Relaxed surfaces of PtTe (R-3m)

Miller indices refer to the conventional cell with roughly a = 4.0 Å, c = 20.0 Å. A slab's termination, or an adsorbate's site, needn't be the most stable one. Unless it was free, the lattice is the bulk crystal's, which may come from another functional.

A (0001) slab with CH3 added as an adsorbate (CH3Pt12Te12), relaxed in RPBE with the first 12 atoms held:
28
Lattice="0 6.8727 0 -5.9519 3.4363 0 0 0 25.0449" pbc="T T F"
Te 0 0 5.647
Te -1.984 3.436 5.647
Te -3.968 6.873 5.647
Pt -3.968 2.291 6.923
Pt 0 2.291 6.923
Pt -1.984 5.727 6.923
Pt -1.984 1.145 8.458
Pt -3.968 4.582 8.458
Pt 0 4.582 8.458
Te 0 0 9.756
Te -1.984 3.436 9.756
Te -3.968 6.873 9.756
Te 0 2.291 13.108
Te -3.968 2.291 13.152
Te -1.984 5.727 13.152
Pt -1.978 1.149 14.418
Pt -3.974 4.585 14.418
Pt 0 4.575 14.418
Pt -2.045 3.472 15.971
Pt 0 6.802 15.971
Pt -3.907 6.908 15.971
Te 0 2.291 17.04
Te -3.968 2.291 17.314
Te -1.984 5.727 17.314
C 0 2.291 19.255
H -0.905 1.77 19.583
H -5.049 5.204 19.583
H -5.95 6.771 19.583

A (0001) slab with CO added as an adsorbate (COPt12Te12), relaxed in RPBE with the first 15 atoms held:
26
Lattice="0 6.8663 0 -5.9464 3.4331 0 0 0 25.0266" pbc="T T F"
Te 0 0 5.612
Te -1.982 3.433 5.612
Te -3.964 6.866 5.612
Pt -3.964 2.289 6.891
Pt 0 2.289 6.891
Pt -1.982 5.722 6.891
Pt -1.982 1.144 8.429
Pt -3.964 4.578 8.429
Pt 0 4.578 8.429
Te 0 0 9.728
Te -1.982 3.433 9.728
Te -3.964 6.866 9.728
Te -3.964 2.289 12.799
Te 0 2.289 12.799
Te -1.982 5.722 12.799
Pt -1.982 1.144 14.092
Pt -3.964 4.578 14.092
Pt 0 4.578 14.092
Pt 0 0 15.634
Pt -1.983 3.433 15.634
Pt -3.964 6.866 15.634
Te -3.964 2.289 16.918
Te 0 2.289 16.916
Te -1.982 5.722 16.918
C 0 2.201 21.553
O 0 3.246 22.008

A (0001) slab with C added as an adsorbate (CPt12Te12), relaxed in RPBE with the first 12 atoms held:
25
Lattice="0 6.8663 0 -5.9464 3.4331 0 0 0 25.0266" pbc="T T F"
Te 0 0 5.612
Te -1.982 3.433 5.612
Te -3.964 6.866 5.612
Pt -3.964 2.289 6.891
Pt 0 2.289 6.891
Pt -1.982 5.722 6.891
Pt -1.982 1.144 8.429
Pt -3.964 4.578 8.429
Pt 0 4.578 8.429
Te 0 0 9.728
Te -1.982 3.433 9.728
Te -3.964 6.866 9.728
Te -5.92 5.707 13.033
Te -3.952 2.288 13.062
Te -1.975 5.712 13.062
Pt -1.955 7.944 14.341
Pt -5.875 8.02 14.341
Pt -3.991 4.593 14.373
Pt -1.941 3.41 15.584
Pt -0.005 6.829 15.963
Pt -3.934 6.889 15.963
Te -0.037 2.31 17.281
C -2.146 3.528 17.536
Te -2.028 5.763 17.485
Te -4.023 9.174 17.485

A (0001) slab with H added as an adsorbate (HPt12Te12), relaxed in RPBE with the first 12 atoms held:
25
Lattice="0 6.8663 0 -5.9464 3.4331 0 0 0 25.0266" pbc="T T F"
Te 0 0 5.612
Te -1.982 3.433 5.612
Te -3.964 6.866 5.612
Pt -3.964 2.289 6.891
Pt 0 2.289 6.891
Pt -1.982 5.722 6.891
Pt -1.982 1.144 8.429
Pt -3.964 4.578 8.429
Pt 0 4.578 8.429
Te 0 0 9.728
Te -1.982 3.433 9.728
Te -3.964 6.866 9.728
Te -1.988 5.677 12.995
Te -5.894 5.763 13.029
Te -4.003 9.172 12.961
Pt -2.023 8.017 14.215
Pt -3.941 4.552 14.34
Pt -5.94 8.044 14.347
H -1.186 1.305 15.685
Pt -3.933 6.862 15.846
Pt -1.941 3.41 15.885
Pt -5.936 3.458 15.932
Te -3.957 2.287 17.17
Te -1.983 5.664 17.185
Te -5.818 5.806 17.315

A (0001) slab with H added as an adsorbate (HPt12Te12), relaxed in RPBE with the first 12 atoms held:
25
Lattice="0 6.8663 0 -5.9464 3.4331 0 0 0 25.0266" pbc="T T F"
Te 0 0 5.612
Te -1.982 3.433 5.612
Te -3.964 6.866 5.612
Pt -3.964 2.289 6.891
Pt 0 2.289 6.891
Pt -1.982 5.722 6.891
Pt -1.982 1.144 8.429
Pt -3.964 4.578 8.429
Pt 0 4.578 8.429
Te 0 0 9.728
Te -1.982 3.433 9.728
Te -3.964 6.866 9.728
Te -3.964 2.289 13.1
Te 0 2.289 13.051
Te -1.982 5.722 13.1
Pt -1.976 1.148 14.366
Pt -3.971 4.581 14.366
Pt 0 4.57 14.366
Pt -2.051 3.473 15.917
Pt 0 6.786 15.917
Pt -3.895 6.906 15.917
Te 0 2.289 16.983
Te -3.964 2.289 17.274
Te -1.982 5.722 17.274
H 0 2.289 18.708
